Relaxed surfaces of GeCu3 (Pmmn)

Miller indices refer to the conventional cell with roughly a = 5.2 Å, b = 4.2 Å, c = 4.5 Å. A slab's termination, or an adsorbate's site, needn't be the most stable one. Unless it was free, the lattice is the bulk crystal's, which may come from another functional.

A (001) slab (12 Cu and 4 Ge atoms), relaxed in RPBE:
16
Lattice="4.273 0 0 0 5.3627 0 0 0 21.9045" pbc="T T F"
Ge 0 0 7.184
Cu 0 2.681 7.272
Cu 2.137 1.314 7.804
Cu 2.137 4.049 7.804
Cu 0 1.317 9.471
Cu 0 4.046 9.471
Ge 2.137 2.681 10.051
Cu 2.137 0 10.151
Cu 0 2.681 11.754
Ge 0 0 11.853
Cu 2.137 1.365 12.434
Cu 2.137 3.998 12.434
Cu 0 1.368 14.1
Cu 0 3.995 14.1
Cu 2.137 0 14.633
Ge 2.137 2.681 14.72

A (001) slab with S added as an adsorbate (24 Cu, 8 Ge and 1 S atoms), relaxed in RPBE with the first 16 atoms held:
33
Lattice="4.273 5.3627 0 -4.273 5.3627 0 0 0 21.9045" pbc="T T F"
Ge 0 0 5.934
Ge 0 5.363 5.934
Cu 0 2.681 6.022
Cu 0 8.044 6.022
Cu -2.137 4.049 6.554
Cu 2.137 4.049 6.554
Cu -2.137 6.676 6.554
Cu 2.137 6.676 6.554
Cu 0 1.317 8.221
Cu 0 4.046 8.221
Cu 0 6.679 8.221
Cu 0 9.409 8.221
Ge -2.137 2.681 8.801
Ge 2.137 2.681 8.801
Cu -2.137 5.363 8.901
Cu 2.137 5.363 8.901
Cu 0 2.687 10.54
Cu 0 8.035 10.541
Ge 0 5.362 10.558
Ge 0 10.724 10.558
Cu -2.147 4.025 11.194
Cu 2.147 4.025 11.194
Cu -2.147 6.699 11.195
Cu 2.147 6.699 11.195
Cu 0 3.903 12.814
Cu 0 6.818 12.816
Cu 0 1.288 12.913
Cu 0 9.433 12.912
Ge -2.136 8.043 13.424
Ge 2.136 8.043 13.424
Cu -2.094 5.361 13.539
Cu 2.094 5.361 13.539
S 0 5.359 14.619

A (001) slab with S added as an adsorbate (24 Cu, 8 Ge and 1 S atoms), relaxed in RPBE with the first 16 atoms held:
33
Lattice="4.273 5.3627 0 -4.273 5.3627 0 0 0 21.9045" pbc="T T F"
Ge 0 0 5.934
Ge 0 5.363 5.934
Cu 0 2.681 6.022
Cu 0 8.044 6.022
Cu -2.137 4.049 6.554
Cu 2.137 4.049 6.554
Cu -2.137 6.676 6.554
Cu 2.137 6.676 6.554
Cu 0 1.317 8.221
Cu 0 4.046 8.221
Cu 0 6.679 8.221
Cu 0 9.409 8.221
Ge -2.137 2.681 8.801
Ge 2.137 2.681 8.801
Cu -2.137 5.363 8.901
Cu 2.137 5.363 8.901
Cu 0 2.657 10.477
Cu 0.025 7.987 10.507
Ge 0.017 5.343 10.608
Ge -4.236 5.374 10.568
Cu 2.181 3.982 11.122
Cu -2.117 4.013 11.211
Cu 2.137 6.695 11.207
Cu -2.098 6.714 11.318
Cu 0.071 1.351 12.834
Cu 0.018 3.944 12.79
Cu 0.025 9.319 12.758
Cu 0.061 6.638 12.941
Cu 2.251 5.349 13.396
Ge -2.062 2.606 13.477
Ge 2.094 2.828 13.534
Cu -2.171 5.132 13.568
S -1.2 6.63 14.931
